Relaxed structures: ZnS0.25Se0.75/MgS on GaAs(001)

Each layer is strained to the substrate's lattice, and an alloy is one quasirandom cell.

A superlattice of the two layers (Mg24S30Se18Zn24), relaxed in r2SCAN:
96
Lattice="7.9917 0 0 0 7.9917 0 0 0 33.3851" pbc="T T T"
Zn 0.013 3.994 0.602
Zn 3.988 3.98 0.629
Zn 0.066 0.006 0.659
Zn 3.932 0.018 0.683
S 1.987 0.016 2.02
Se 6.007 0.01 2.012
Se 1.988 3.994 2.03
Se 6.009 3.987 2.014
Zn 1.991 6.067 3.349
Zn 1.938 1.942 3.387
Zn 6.065 1.995 3.436
Zn 6.001 5.998 3.398
Se 3.99 1.992 4.747
S 0.016 1.99 4.758
Se 0.012 6.003 4.791
Se 3.984 6.003 4.781
Zn 0.001 0.078 6.125
Zn 0.011 3.918 6.116
Zn 4 0.021 6.177
Zn 3.987 3.978 6.168
Se 1.987 0.035 7.556
Se 6.008 0.037 7.56
Se 1.986 3.959 7.561
Se 6.006 3.962 7.56
Zn 1.988 5.994 8.905
Zn 6.002 6.003 8.92
Zn 1.995 1.994 9.023
Zn 5.99 1.991 9.037
S 0.007 1.984 10.307
S 3.982 1.985 10.306
Se 0.007 6.004 10.322
Se 3.985 6.005 10.318
Zn 0.004 3.923 11.625
Zn 3.984 3.918 11.632
Zn 0.054 0.069 11.674
Zn 3.923 0.077 11.683
S 1.982 0.039 13.027
Se 5.993 0.034 13.021
Se 1.987 3.965 13.04
Se 5.997 3.958 13.031
Zn 1.988 6.066 14.33
Zn 1.932 1.936 14.432
Zn 5.99 5.998 14.382
Zn 6.06 1.987 14.486
S 0.014 1.982 15.802
Se 3.981 1.984 15.802
Se 0.009 6.005 15.774
Se 3.975 6.006 15.772
Mg 0 0.051 17.29
Mg 0.011 3.941 17.264
Mg 3.983 3.999 17.326
Mg 3.994 7.986 17.353
S 1.979 0.006 18.73
S 6.011 0.006 18.725
S 1.979 3.987 18.72
S 6.011 3.988 18.696
Mg 1.995 1.999 20.137
Mg 5.997 2.004 20.128
Mg 1.985 5.99 20.122
Mg 6.008 5.986 20.114
S 3.999 1.999 21.531
S 7.99 1.999 21.539
S 3.999 5.99 21.512
S 7.99 5.99 21.537
Mg 0.001 3.995 22.942
Mg 3.997 3.999 22.932
Mg 0 7.99 22.939
Mg 3.997 7.986 22.929
S 2.002 3.995 24.341
S 5.992 3.995 24.339
S 2.002 7.99 24.34
S 5.992 7.99 24.338
Mg 2 1.998 25.748
Mg 5.995 1.997 25.743
Mg 1.999 5.992 25.747
Mg 5.995 5.993 25.743
S 4 2 27.149
S 4 5.991 27.147
S 7.99 5.991 27.148
S 7.99 2 27.151
Mg 4.001 7.99 28.548
Mg 4.006 3.997 28.558
Mg 7.985 3.998 28.562
Mg 7.99 7.989 28.552
S 2.002 4 29.95
S 2.002 7.987 29.943
S 5.993 4 29.982
S 5.993 7.988 29.957
Mg 2.002 1.996 31.334
Mg 5.993 1.985 31.366
Mg 2.008 5.996 31.358
Mg 5.988 6.007 31.389
S 0.018 1.985 32.745
S 3.982 1.984 32.754
S 0.018 6.011 32.753
S 3.983 6.009 32.783
